Relaxed structures: Hg0.3125Cd0.6875Se/Zn0.75Cd0.25Se on InP(001)

Each layer is strained to the substrate's lattice, and an alloy is one quasirandom cell.

Bulk Zn0.75Cd0.25Se, strained in its (001) plane (4 Cd, 16 Se and 12 Zn atoms), relaxed in r2SCAN+rVV10:
32
Lattice="8.3226 0 0 0 8.3226 0 0 0 11.2005" pbc="T T T"
Zn 0.022 4.186 0.734
Cd 4.152 4.187 0.728
Zn 0.016 8.298 0.733
Zn 4.14 8.296 0.724
Se 2.067 8.308 2.101
Se 6.255 8.321 2.069
Se 1.967 4.168 2.195
Se 6.366 4.159 2.166
Zn 2.018 2.054 3.474
Zn 6.311 2.054 3.469
Zn 2.032 6.264 3.47
Zn 6.319 6.265 3.463
Se 4.163 2.08 4.694
Se 4.168 6.239 4.67
Se 0.004 2.069 4.926
Se 0.024 6.254 4.893
Zn 0.025 4.183 6.275
Cd 4.129 4.174 6.283
Zn 0.023 8.303 6.268
Cd 4.128 8.308 6.276
Se 6.348 4.277 7.699
Se 6.354 8.219 7.671
Se 1.956 0 7.77
Se 1.968 4.159 7.803
Zn 2.006 2.059 9.135
Cd 6.285 2.073 9.131
Zn 2.026 6.261 9.134
Zn 6.299 6.267 9.132
Se 4.164 6.348 10.407
Se 4.042 1.972 10.502
Se 0.001 6.242 10.558
Se 0.096 2.082 10.655

A superlattice of the two layers (20 Cd, 9 Hg, 48 Se and 19 Zn atoms), relaxed in r2SCAN:
96
Lattice="8.3226 0 0 0 8.3226 0 0 0 36.2653" pbc="T T T"
Hg 4.16 0.004 0.821
Cd 4.158 4.152 0.817
Hg 8.316 4.157 0.811
Hg 8.318 0.005 0.859
Se 6.227 4.172 2.448
Se 2.089 0.002 2.487
Se 2.091 4.16 2.451
Se 6.229 8.315 2.483
Cd 2.079 2.092 4.082
Hg 6.235 2.091 4.1
Cd 2.082 6.232 4.085
Cd 6.239 6.232 4.094
Se 0.015 2.084 5.721
Se 4.139 2.085 5.727
Se 0 6.241 5.701
Se 4.16 6.24 5.705
Cd 4.165 4.169 7.331
Cd 8.316 4.168 7.329
Cd 4.165 8.318 7.329
Cd 8.317 8.318 7.328
Se 2.08 4.184 8.934
Se 6.24 4.162 8.948
Se 2.08 8.305 8.939
Se 6.24 8.32 8.952
Hg 2.086 2.086 10.565
Cd 6.235 2.081 10.564
Cd 2.087 6.242 10.58
Cd 6.234 6.239 10.572
Se 4.174 2.097 12.209
Se 8.311 2.096 12.187
Se 4.161 6.216 12.198
Se 8.321 6.228 12.175
Hg 0.003 8.32 13.802
Hg 4.16 8.316 13.826
Hg 0 4.165 13.858
Cd 4.156 4.16 13.851
Se 2.095 4.161 15.498
Se 6.226 4.173 15.489
Se 2.067 8.319 15.463
Se 6.257 8.31 15.455
Cd 2.058 2.062 17.091
Hg 6.272 2.062 17.109
Cd 2.061 6.257 17.098
Cd 6.27 6.257 17.104
Se 4.147 1.959 18.699
Se 4.165 6.356 18.689
Se 0.02 2.083 18.772
Se 0.005 6.236 18.759
Zn 0.008 4.165 20.113
Cd 4.173 4.159 20.142
Zn 0.004 8.315 20.104
Zn 4.166 8.314 20.157
Se 2.057 0.008 21.482
Se 6.277 0.001 21.494
Se 1.959 4.15 21.574
Se 6.38 4.156 21.586
Zn 2.03 6.264 22.845
Zn 2.015 2.057 22.887
Zn 6.319 2.056 22.891
Zn 6.323 6.263 22.877
Se 4.163 2.08 24.112
Se 4.158 6.242 24.072
Se 0.035 6.253 24.304
Se 0.009 2.071 24.351
Zn 0.029 4.186 25.7
Cd 4.127 4.179 25.701
Zn 0.026 8.3 25.687
Cd 4.126 8.305 25.698
Se 6.351 4.279 27.123
Se 6.359 8.218 27.096
Se 1.954 0.001 27.201
Se 1.968 4.16 27.232
Zn 1.999 2.061 28.573
Cd 6.297 2.074 28.563
Zn 2.021 6.262 28.569
Zn 6.315 6.267 28.566
Se 4.167 6.35 29.821
Se 4.045 1.974 29.922
Se 0.006 6.243 30.013
Se 0.099 2.083 30.114
Cd 4.146 4.192 31.341
Zn 4.137 8.295 31.337
Zn 0.025 4.19 31.406
Zn 0.021 8.297 31.404
Se 6.225 8.318 32.704
Se 6.336 4.165 32.807
Se 2.097 8.298 32.753
Se 1.994 4.181 32.854
Zn 2.076 2.052 34.112
Zn 6.25 2.052 34.1
Zn 6.248 6.27 34.108
Zn 2.077 6.268 34.158
Se 4.166 2.089 35.428
Se 8.321 2.054 35.442
Se 4.174 6.23 35.449
Se 8.311 6.268 35.46
